Relaxed structures: Ag(111) on Ta2C(01−12) (anti-CdI2 structure)

The metal film is strained to fit the substrate, and the learned potential PET-MAD placed it. DFT then relaxed the substrate's upper half and the film's two nearest planes, with the rest of the film rigid.

The substrate's slab alone (25 C and 50 Ta atoms), relaxed in r2SCAN+rVV10:
75
Lattice="-6.2056 7.2948 0 -9.3085 -7.2948 0 0 0 28.1988" pbc="T T F"
Ta -10.859 -1.873 5.5
Ta -7.756 -1.873 5.5
Ta -4.653 -1.872 5.5
Ta -7.756 5.422 5.5
Ta -4.653 5.422 5.5
C -12.41 -3.366 5.597
C -9.307 -3.366 5.597
C -6.204 -3.366 5.597
C -9.307 3.929 5.597
C -6.204 3.929 5.597
Ta -10.858 -4.801 6.101
Ta -7.756 -4.801 6.101
Ta -10.858 2.494 6.101
Ta -7.756 2.494 6.101
Ta -4.653 2.494 6.101
Ta -9.308 -7.133 7.157
Ta -12.411 0.162 7.157
Ta -9.308 0.162 7.157
Ta -6.205 0.162 7.157
Ta -3.102 0.162 7.157
C -13.962 -1.349 7.527
C -10.859 -1.349 7.527
C -7.756 -1.349 7.527
C -4.653 -1.349 7.527
C -7.756 5.945 7.527
Ta -12.411 -2.846 7.847
Ta -9.308 -2.846 7.847
Ta -6.205 -2.846 7.847
Ta -9.308 4.449 7.847
Ta -6.205 4.449 7.847
Ta -10.86 -5.164 8.99
Ta -7.757 -5.164 8.99
Ta -10.86 2.131 8.99
Ta -7.757 2.131 8.99
Ta -4.654 2.131 8.99
C -9.309 -6.671 9.308
C -12.411 0.624 9.308
C -9.309 0.624 9.308
C -6.206 0.624 9.308
C -3.103 0.624 9.308
Ta -13.963 -0.878 9.62
Ta -10.86 -0.878 9.62
Ta -7.757 -0.878 9.62
Ta -4.654 -0.878 9.62
Ta -1.551 -0.878 9.62
Ta -12.411 -3.196 10.766
Ta -9.308 -3.196 10.766
Ta -6.205 -3.196 10.766
Ta -9.308 4.098 10.766
Ta -6.205 4.098 10.766
C -10.86 -4.692 11.085
C -7.757 -4.692 11.085
C -10.86 2.602 11.085
C -7.757 2.602 11.085
C -4.654 2.602 11.085
Ta -9.309 -6.205 11.456
Ta -12.412 1.09 11.456
Ta -9.309 1.09 11.456
Ta -6.206 1.09 11.456
Ta -3.103 1.09 11.456
Ta -13.963 -1.243 12.513
Ta -10.86 -1.243 12.513
Ta -7.757 -1.243 12.513
Ta -4.654 -1.243 12.513
Ta -7.757 6.052 12.513
C -12.411 -2.677 13.014
C -9.309 -2.677 13.014
C -6.206 -2.677 13.014
C -9.309 4.617 13.014
C -6.206 4.617 13.014
Ta -10.86 -4.169 13.111
Ta -7.757 -4.169 13.111
Ta -10.86 3.126 13.111
Ta -7.757 3.126 13.111
Ta -4.654 3.126 13.111

The strained film alone (64 Ag atoms), relaxed in r2SCAN+rVV10:
64
Lattice="-6.2056 7.2948 0 -9.3085 -7.2948 0 0 0 28.1988" pbc="T T F"
Ag -7.919 -6.121 15.359
Ag -10.634 -5.21 15.359
Ag -5.592 -4.298 15.359
Ag -8.307 -3.386 15.359
Ag -11.022 -2.474 15.359
Ag -3.265 -2.474 15.359
Ag -13.737 -1.562 15.359
Ag -5.98 -1.562 15.359
Ag -8.695 -0.65 15.359
Ag -0.938 -0.65 15.359
Ag -11.41 0.262 15.359
Ag -3.653 0.261 15.359
Ag -6.368 1.173 15.359
Ag -9.083 2.085 15.359
Ag -4.041 2.997 15.359
Ag -6.756 3.909 15.359
Ag -9.035 -4.873 17.723
Ag -11.75 -3.962 17.723
Ag -6.707 -3.05 17.723
Ag -9.423 -2.138 17.723
Ag -12.137 -1.226 17.723
Ag -4.38 -1.226 17.723
Ag -14.852 -0.314 17.723
Ag -7.095 -0.314 17.723
Ag -9.81 0.598 17.723
Ag -2.053 0.598 17.723
Ag -12.525 1.509 17.723
Ag -4.768 1.509 17.723
Ag -7.483 2.421 17.723
Ag -10.198 3.333 17.723
Ag -5.156 4.245 17.723
Ag -7.871 5.157 17.723
Ag -9.779 -6.367 20.079
Ag -7.452 -4.544 20.079
Ag -10.167 -3.632 20.079
Ag -12.882 -2.72 20.079
Ag -5.125 -2.72 20.079
Ag -7.84 -1.808 20.079
Ag -10.555 -0.896 20.079
Ag -2.798 -0.896 20.079
Ag -13.27 0.016 20.079
Ag -5.513 0.016 20.079
Ag -8.228 0.927 20.079
Ag -10.943 1.839 20.079
Ag -3.186 1.839 20.079
Ag -5.901 2.751 20.079
Ag -8.616 3.663 20.079
Ag -6.289 5.487 20.079
Ag -8.099 -6.063 22.432
Ag -10.814 -5.151 22.432
Ag -5.771 -4.24 22.432
Ag -8.486 -3.328 22.432
Ag -11.201 -2.416 22.432
Ag -3.444 -2.416 22.432
Ag -13.916 -1.504 22.432
Ag -6.159 -1.504 22.432
Ag -8.874 -0.592 22.432
Ag -1.117 -0.592 22.432
Ag -11.589 0.32 22.432
Ag -3.832 0.32 22.432
Ag -6.547 1.231 22.432
Ag -9.262 2.143 22.432
Ag -4.22 3.055 22.432
Ag -6.935 3.967 22.432
